Relaxed structures: amorphous Al70Ti18Zr12 oxide

A learned potential made each cell by melting and quenching, and DFT then relaxed it at 0 K.

A cell of the glass, with its volume free (Al26O61Ti7Zr4), relaxed in r2SCAN+rVV10:
98
Lattice="10.3117 0 0 0 10.3117 0 0 0 10.3117" pbc="T T T"
O 7.737 2.808 0.064
O 10.097 10.066 0.289
O 9.531 4.795 0.502
Zr 5.887 3.757 0.711
O 2.254 3.543 0.786
O 4.595 5.328 0.87
O 9.377 7.239 0.912
Ti 3.173 1.983 1.069
O 4.921 7.889 1.123
Al 6.141 0.192 1.234
Al 3.177 7.977 1.247
O 4.363 0.363 1.409
O 6.928 6.516 1.564
Zr 9.221 9.214 1.745
Al 8.076 2.405 1.791
O 2.332 6.572 1.827
O 6.359 1.817 1.944
Ti 8.583 5.629 1.858
O 7.127 9.186 1.942
O 7.549 4.084 2.203
O 8.823 0.922 2.334
O 4.383 3.213 2.332
Ti 3.405 5.006 2.342
O 2.522 9.056 2.407
Al 6.109 7.776 2.55
O 2.334 1.423 2.655
Al 1.058 6.638 3.09
O 0.134 8.284 3.077
Ti 3.673 10.156 3.185
O 9.819 5.647 3.252
O 1.835 4.811 3.431
Al 5.558 2.378 3.603
O 9.982 2.754 3.576
O 4.47 5.83 3.555
O 5.171 9.002 3.578
Al 1.141 1.734 3.935
Al 8.789 1.249 4.137
O 7.237 2.14 4.241
O 6.981 7.431 4.244
Al 0.337 4.245 4.251
O 0.159 0.347 4.422
O 4.618 1.061 4.415
Al 1.004 8.964 4.508
O 1.746 7.245 4.629
Al 6.491 9.093 4.847
O 2.574 9.869 4.817
O 8.009 9.966 4.825
O 5.391 3.585 4.92
O 1.631 2.79 5.215
Al 4.659 5.133 5.151
O 8.082 4.679 5.392
Al 7.314 6.254 5.493
O 0.36 5.082 5.869
O 8.94 1.736 6.002
O 3.142 4.983 6.023
Al 1.788 6.148 5.972
O 0.089 8.746 6.039
Zr 7.073 2.916 6.172
Zr 3.901 0.093 6.25
O 5.748 5.968 6.294
O 5.548 9.23 6.343
Ti 9.302 0.009 6.374
Al 2.631 3.32 6.512
Al 9.188 5.017 6.891
O 8.3 6.638 6.918
O 3.632 1.958 7.007
O 6.361 1.325 7.402
O 1.88 7.103 7.429
O 8.039 9.45 7.471
O 5.462 3.684 7.613
Al 0.868 8.674 7.613
O 2.45 9.57 7.55
O 8.237 3.685 7.685
O 0.132 0.134 7.927
Al 5.614 5.356 8.006
O 2.171 3.77 8.157
Al 8.277 7.849 8.178
Al 4.937 2.112 8.264
Ti 6.401 9.898 8.346
O 4.564 0.164 8.561
O 9.926 5.114 8.558
O 9.965 7.821 8.716
O 4.469 6.434 8.811
Al 2.793 6.824 8.894
O 6.752 7.911 9.085
Al 3.031 9.946 9.166
Al 8.828 3.735 9.358
Al 0.397 0.917 9.491
O 10.285 2.623 9.493
O 6.595 5.22 9.53
Ti 1.265 4.06 9.589
O 1.591 5.934 9.831
Al 10.169 6.42 9.843
O 6.791 0.199 9.929
O 2.759 8.354 9.873
O 2.178 0.955 9.961
O 4.634 2.508 9.993
Al 5.797 6.725 10.301

A cell of the glass, with its volume free (Al26O61Ti6Zr5), relaxed in r2SCAN+rVV10:
98
Lattice="10.2119 0 0 0 10.2119 0 0 0 10.2119" pbc="T T T"
O 8.919 7.844 0.105
O 0.599 9.937 0.078
O 6.742 5.925 0.196
O 7.719 0.057 0.251
Al 5.168 6.671 0.416
O 4.195 4.49 0.538
O 3.039 9.843 0.679
O 6.587 2.972 0.846
O 5.533 8.421 0.76
O 1.242 7.243 0.926
O 9.559 3.35 1.055
Zr 2.496 5.683 1.147
Zr 7.951 4.672 1.409
Al 1.589 8.947 1.361
Al 9.766 7.328 1.499
O 4.103 2.296 1.743
O 1.292 1.625 1.752
Zr 6.712 0.835 1.863
Al 5.131 3.717 1.905
O 4.229 6.59 1.985
Ti 3.152 0.956 2.13
Al 4.54 8.51 2.292
O 0.013 8.836 2.363
Al 10.051 2.419 2.508
O 4.885 0.082 2.649
O 9.111 6.118 2.566
O 6.301 4.904 2.661
O 8.559 1.398 2.781
O 1.503 5.078 2.862
O 2.741 8.729 2.896
O 7.336 9.551 3.094
O 6.095 2.28 3.548
O 4.161 4.261 3.52
O 9.246 3.719 3.569
Al 5.001 6.049 3.638
O 5.498 7.75 3.6
Zr 9.298 9.79 3.889
O 3.043 1.142 4.019
Ti 10.047 5.345 4.117
O 0.212 1.576 4.155
Al 2.628 4.846 4.227
Al 4.824 1.242 4.378
O 3.306 6.445 4.489
Al 6.534 8.748 4.532
Al 5.767 3.699 4.745
Ti 8.507 2.265 4.811
Ti 2.343 8.065 4.807
Al 1.609 0.964 5.034
O 0.76 6.936 5.011
O 8.307 8.406 5.039
O 1.023 9.514 4.983
O 5.792 5.428 5.162
O 5.518 10.111 5.218
O 1.327 4.374 5.298
O 8.323 0.646 5.557
O 4.632 2.612 5.597
O 7.317 3.387 5.655
O 9.1 5.349 5.654
O 6.165 8.005 6.249
O 3.402 8.562 6.202
O 1.924 1.904 6.417
O 9.544 2.71 6.505
Al 6.076 6.268 6.674
Al 1.109 3.443 6.826
Ti 0.212 6.383 6.838
Al 4.937 9.605 6.862
Al 8.325 4.187 6.992
Zr 7.952 8.993 7.014
Al 3.687 2.429 7.082
O 3.923 0.74 7.518
O 4.569 6.138 7.515
O 1.729 6.881 7.624
O 2.643 3.799 7.708
O 7.368 5.546 7.669
O 9.251 7.423 7.661
O 10.182 4.635 7.815
O 6.487 10.2 7.761
Al 9.086 1.724 7.961
Ti 3.453 7.341 8.046
O 9.198 10.208 8.184
O 7.73 2.773 8.377
O 4.831 3.044 8.511
O 4.449 8.925 8.613
O 7.068 8.036 8.704
O 0.154 2.315 9.047
Al 8.003 6.597 9.171
Al 3.813 0.387 9.289
Al 6.23 2.387 9.305
Al 3.31 3.595 9.373
Al 6.191 9.378 9.487
O 2.761 1.822 9.632
Al 0.013 4.061 9.65
O 3.55 6.796 9.815
Al 9.169 9.5 9.838
O 5.443 0.821 10
O 9.08 5.369 9.988
O 1.719 4.317 10.115
Al 1.16 1.402 10.178

A cell of the glass, with its volume free (Al26O61Ti7Zr4), relaxed in r2SCAN+rVV10:
98
Lattice="10.3735 0 0 0 10.3735 0 0 0 10.3735" pbc="T T T"
O 6.503 0.337 0.134
Al 4.832 0.744 0.058
Ti 9.736 1.981 0.055
O 8.705 6.334 0.075
O 5.922 5.068 0.238
Al 4.662 3.926 0.732
O 0.654 2.852 0.816
O 2.378 8.772 0.923
Ti 7.246 6.121 1.094
Al 7.772 10.235 1.186
Al 1.508 4.291 1.27
O 3.834 0.565 1.462
O 8.89 1.207 1.527
O 3.239 4.746 1.495
O 10.343 8.183 1.835
O 5.113 3.032 2.313
O 7.618 4.746 2.261
O 0.371 5.239 2.335
O 7.047 7.419 2.399
Ti 3.183 9.39 2.536
Al 3.727 1.913 2.613
O 4.634 8.507 2.686
O 2.247 2.859 2.763
O 7.511 9.905 2.849
Ti 0.543 6.937 3
O 2.483 6.79 3.09
Al 3.516 5.343 3.159
O 5.277 5.564 3.19
Al 6.239 3.964 3.557
Al 8.149 8.294 3.621
O 9.184 6.774 3.749
Al 5.657 7.342 3.663
O 3.384 0.584 3.756
O 7.897 2.878 3.799
Zr 8.965 4.718 3.818
Zr 8.581 0.98 3.886
O 1.888 8.942 4.108
Al 1.368 2.527 4.232
O 0.322 1.101 4.285
O 9.368 9.345 4.332
O 0.31 3.865 4.687
O 2.99 4.842 4.786
Al 2.598 7.397 4.844
O 6.818 8.268 4.827
O 4.397 7.21 4.917
Al 0.535 9.796 4.925
O 5.415 3.244 5.006
O 7.376 5.185 4.99
O 0.963 6.557 5.134
O 2.646 2.369 5.446
Al 3.518 0.844 5.457
O 7.559 0.778 5.627
O 5.184 0.475 5.784
Al 3.83 3.686 5.872
Ti 1.166 4.972 6.096
Al 6.669 9.562 6.086
Al 6.188 2.044 6.424
O 2.792 7.677 6.621
O 0.595 9.468 6.622
Al 7.085 5.077 6.724
Al 4.533 7.268 6.661
O 2.966 0.173 6.971
O 7.443 3.322 7.047
O 10.019 4.385 7.085
O 5.347 8.715 7.092
O 0.078 1.751 7.217
O 4.655 2.789 7.203
O 2.668 4.459 7.221
O 5.48 5.843 7.346
Al 1.193 8.032 7.426
Al 4.615 10.237 7.596
O 1.152 6.253 7.747
O 7.713 9.191 7.711
Al 9.07 2.811 7.755
O 8.084 6.154 7.789
Ti 1.297 0.739 7.99
O 6.073 0.859 7.958
Al 3.729 2.976 8.639
O 2.301 2.012 8.73
Al 2.527 5.549 8.754
Ti 7.971 7.733 8.828
O 9.956 7.758 8.785
Al 7.408 0.199 8.891
O 8.537 1.48 8.904
Zr 9.913 5.48 8.916
O 1.755 8.913 8.858
O 3.683 6.991 9.128
Al 5.23 6.002 9.204
O 3.933 4.597 9.348
O 4.229 9.899 9.324
O 9.331 3.639 9.403
O 6.402 7.316 9.713
O 0.394 0.482 9.792
Al 3.206 8.571 9.758
O 1.313 5.228 10.042
O 4.604 2.43 10.112
O 8.493 9.266 10.249
Zr 0.246 8.932 10.354

A cell of the glass, with its volume free (Al26O63Ti7Zr5), relaxed in r2SCAN+rVV10:
101
Lattice="10.3395 0 0 0 10.3395 0 0 0 10.3395" pbc="T T T"
O 0.636 7.209 0.089
Al 2.103 1.802 0.208
O 8.184 7.72 0.217
O 8.646 4.801 0.331
O 3.346 5.564 0.475
Al 10.168 5.69 0.465
O 8.075 2.09 0.564
Zr 4.911 0.06 0.689
Al 9.538 3.185 0.754
O 3.888 8.347 0.846
Al 9.753 8.259 0.962
O 0.568 4.409 1.445
Zr 5.103 4.725 1.576
O 6.624 6.202 1.669
O 1.872 1.714 1.928
O 9.586 6.588 2.089
O 4.449 1.209 2.193
O 10.144 9.385 2.158
Ti 7.62 2.134 2.376
O 6.424 3.474 2.369
O 5.599 9.2 2.386
O 9.442 2.605 2.531
Ti 4.219 8.03 2.632
O 4.307 6.202 2.855
O 3.721 3.696 2.956
Al 0.176 5.206 3.066
O 7.168 0.738 3.299
Ti 0.806 1.984 3.282
Zr 7.685 6.632 3.304
O 1.671 6.076 3.601
O 2.807 8.675 3.639
O 7.914 8.621 3.68
Al 9.543 9.379 3.742
Ti 3.949 1.886 3.824
Al 3.2 5.15 3.786
O 0.809 3.759 4.047
Al 6.345 9.625 4.031
O 9.107 5.345 4.18
O 10.309 0.598 4.267
Al 1.626 7.604 4.482
O 2.224 1.743 4.605
O 6.588 5.427 4.566
O 4.531 0.222 4.694
O 5.302 8.146 4.729
O 0.006 8.147 4.853
O 5.211 2.469 5.192
Al 3.724 8.992 5.323
O 3.962 4.969 5.35
Al 5.521 4.152 5.683
Al 8.123 5.399 5.682
Al 0.625 3.884 5.756
O 2.774 7.432 5.801
O 6.752 9.954 5.776
Ti 0.802 0.685 6.024
O 8.155 1.957 5.994
O 8.022 7.157 5.966
O 2.242 9.903 6.091
Al 5.277 0.848 6.327
O 1.628 5.113 6.399
O 9.562 9.986 6.407
Al 9.358 8.217 6.497
O 0.337 2.418 6.632
O 7.113 4.282 6.587
O 9.567 4.722 6.697
Al 3.267 5.953 6.672
Zr 6.194 7.98 6.901
Al 7.906 0.351 6.952
O 4.512 9.389 6.977
Ti 8.599 2.996 7.273
O 3.821 1.43 7.431
O 4.817 6.581 7.405
O 4.916 3.929 7.634
O 6.381 1.056 7.742
Al 0.543 5.669 7.689
O 0.128 7.401 7.658
O 7.887 8.957 7.835
Ti 2.962 10.183 7.955
O 1.154 0.412 8.053
Al 6.406 4.717 8.291
O 8.726 1.246 8.401
O 2.621 5.906 8.399
O 7.385 6.21 8.474
Al 4.324 2.613 8.647
O 7.464 3.323 8.748
O 2.611 8.466 8.765
Al 0.883 8.266 9.044
O 5.693 8.251 9.144
Al 10.166 0.711 9.187
O 0.52 4.874 9.262
Al 7.039 1.661 9.409
Zr 4.061 7.06 9.477
Al 7.325 8.831 9.511
O 2.852 3.118 9.606
Al 2.251 4.754 9.72
O 10.095 9.422 9.795
O 3.105 0.47 9.908
O 5.328 2.03 9.99
O 5.714 5.209 9.958
O 0.355 2.052 10.185
Al 7.389 6.051 10.295
O 6.839 10.326 10.265

A cell of the glass, with its volume free (Al26O61Ti7Zr4), relaxed in r2SCAN+rVV10:
98
Lattice="10.162 0 0 0 10.162 0 0 0 10.162" pbc="T T T"
O 1.959 10.132 0.233
Al 3.211 6.247 0.309
Al 6.573 3.634 0.367
Al 6.752 0.708 0.467
O 9.948 4.355 0.586
O 5.196 9.979 0.733
O 3.386 2.136 0.848
O 2.595 4.604 0.751
Ti 9.931 10.147 0.784
O 8.057 9.779 0.909
O 9.925 1.763 1.038
O 8.837 6.894 1.045
O 2.155 7.541 1.148
Ti 3.589 0.476 1.349
Al 5.057 8.068 1.379
O 6.807 2.088 1.509
Zr 1.401 3.094 1.521
O 4.452 6.334 1.805
Al 9.511 5.484 1.935
O 5.461 3.934 1.953
Al 8.288 8.37 1.98
O 6.585 7.869 2.19
O 10.059 9.162 2.287
O 3.962 8.906 2.636
O 4.359 1.184 2.909
Al 2.542 7.824 2.875
Al 5.888 2.37 3.048
O 0.183 4.045 3.003
Ti 4.309 4.914 2.982
O 1.758 1.41 3.086
O 8.11 5.232 3.076
O 0.406 6.508 3.138
O 2.666 3.825 3.259
O 2.881 6.276 3.684
O 8.454 8.146 3.786
O 6.458 0.699 4.019
Al 8.792 3.764 3.968
Ti 1.461 5.18 4.013
Zr 6.917 6.764 4.032
Al 0.033 8.088 3.965
Al 4.931 9.901 3.999
O 9.192 1.911 4.139
Al 3.149 2.065 4.144
O 1.683 8.751 4.134
O 4.66 3.018 4.342
O 7.11 3.157 4.341
O 5.433 5.413 4.421
Al 0.625 1.31 4.464
O 5.511 8.332 4.751
Al 7.636 1.553 4.98
O 3.733 0.507 5.245
O 1.683 2.493 5.396
O 9.552 4.394 5.472
O 0.392 0.169 5.813
Ti 5.609 3.831 5.793
O 1.705 5.336 5.819
O 7.813 6.401 5.829
O 0.164 7.747 5.815
Al 1.595 8.863 6.052
O 3.04 7.798 6.253
Al 4.758 8.113 6.303
Ti 0.98 3.757 6.615
O 8.123 1.528 6.658
O 5.656 2.042 6.657
O 4.205 4.306 6.669
Al 8.882 7.472 6.736
Al 4.381 0.879 6.88
Al 8.554 4.849 6.932
Al 9.344 0.386 7.148
O 7.031 4.025 7.077
O 8.31 9.073 7.193
Zr 3.144 5.945 7.282
O 5.146 6.744 7.301
O 5.26 9.504 7.259
O 9.739 3.69 7.81
O 2.123 4.196 7.917
O 1.773 9.403 7.871
Al 6.889 2.379 8.037
O 3.235 1.507 8.066
O 8.969 6.259 8.054
Al 6.799 9.269 8.15
O 10.046 1.016 8.622
Al 1.701 0.896 8.77
O 6.883 0.671 8.879
O 2.09 6.71 8.885
Al 5.574 6.506 9.045
O 6.94 7.78 9.08
O 4.191 5.318 9.15
O 5.474 2.912 9.283
Zr 3.485 3.364 9.272
O 7.936 2.939 9.469
Al 9.716 2.936 9.513
Ti 1.61 8.338 9.538
O 1.442 2.564 9.609
Al 8.16 6.556 9.621
O 10.059 8.621 9.679
O 6.801 5.4 9.902
O 4.449 7.625 9.938

A cell of the glass, with its volume free (Al26O61Ti6Zr5), relaxed in r2SCAN+rVV10:
98
Lattice="10.3266 0 0 0 10.3266 0 0 0 10.3266" pbc="T T T"
O 6.636 6.665 0.001
Zr 2.591 4.746 0.138
O 9.453 7.157 0.056
Al 7.847 7.994 0.151
Al 2.845 1.202 0.25
O 1.422 8.502 0.424
O 7.512 9.706 0.411
O 8.673 1.937 0.646
O 1.128 0.842 0.77
Al 0.1 2.247 0.79
Al 5.582 10.015 0.842
O 6.04 3.423 0.867
O 3.086 6.717 0.939
Ti 4.955 6.962 0.855
O 3.064 2.927 0.954
O 8.221 4.507 1.202
Al 4.772 2.279 1.438
O 3.774 0.434 1.593
Al 7.54 2.865 1.677
O 1.002 5.576 1.685
O 6.219 1.124 1.787
Zr 9.224 6.102 1.845
O 5.381 8.571 1.931
O 7.819 7.532 2.073
Ti 1.908 7.614 2.135
O 0.393 3.121 2.252
O 5.23 5.991 2.308
O 0.178 7.803 2.607
Al 3.273 0.277 3.287
O 4.816 2.448 3.272
O 2.848 4.343 3.326
Ti 0.985 4.383 3.284
O 2.169 9.201 3.342
O 7.654 2.559 3.417
Zr 6.543 8.164 3.613
Al 6.175 1.266 3.695
Al 4.144 5.773 3.684
O 2.574 6.719 3.691
O 9.726 5.525 3.849
Al 0.388 8.921 3.958
O 7.227 10.124 4
O 10.254 0.284 4.222
O 2.511 1.626 4.18
O 4.749 10.317 4.207
Al 3.693 3.193 4.422
O 4.818 7.359 4.522
O 8.923 8.387 4.474
O 0.091 3.167 4.694
O 7.227 6.383 4.672
Al 8.658 3.033 4.779
Al 0.915 1.618 4.91
O 4.902 4.633 4.851
Al 8.934 6.676 4.939
Al 8.656 10.153 5.025
Zr 3.048 7.828 5.45
O 0.946 8.138 5.483
O 6.069 1.614 5.668
Al 6.324 5.221 5.709
O 8.626 1.534 5.821
O 2.77 3.57 5.912
O 7.567 3.89 5.896
Al 4.842 0.194 6.007
O 3.138 9.679 6.25
O 0.983 1.214 6.679
O 2.901 6.327 6.687
O 9.185 6.837 6.687
O 5.812 9.267 6.688
O 9.218 9.722 6.678
Al 10.193 8.302 6.874
Ti 7.102 2.284 7.015
O 0.47 4.423 7.077
O 4.049 1.422 7.17
Ti 2.303 4.673 7.185
Al 2.509 0.579 7.319
O 6.334 5.912 7.32
Al 9.647 0.992 7.38
Al 7.827 6.622 7.814
O 8.927 2.569 8.037
O 6.007 3.275 8.189
Al 6.326 9.328 8.325
O 7.134 0.727 8.36
O 0.706 8.494 8.375
Al 4.433 2.505 8.49
Ti 9.878 4.092 8.543
O 3.118 3.701 8.602
O 7.689 8.178 8.615
O 8.406 5.21 8.79
O 2.325 0.388 9.025
O 9.787 0.37 9.095
O 1.381 5.755 9.134
Al 0.738 7.283 9.64
Zr 6.502 4.734 9.743
O 5.213 9.089 9.689
Al 0.919 9.897 9.745
Al 8.209 0.683 9.816
O 0.599 3.406 9.891
O 4.574 1.565 9.954
O 4.573 5.315 9.991
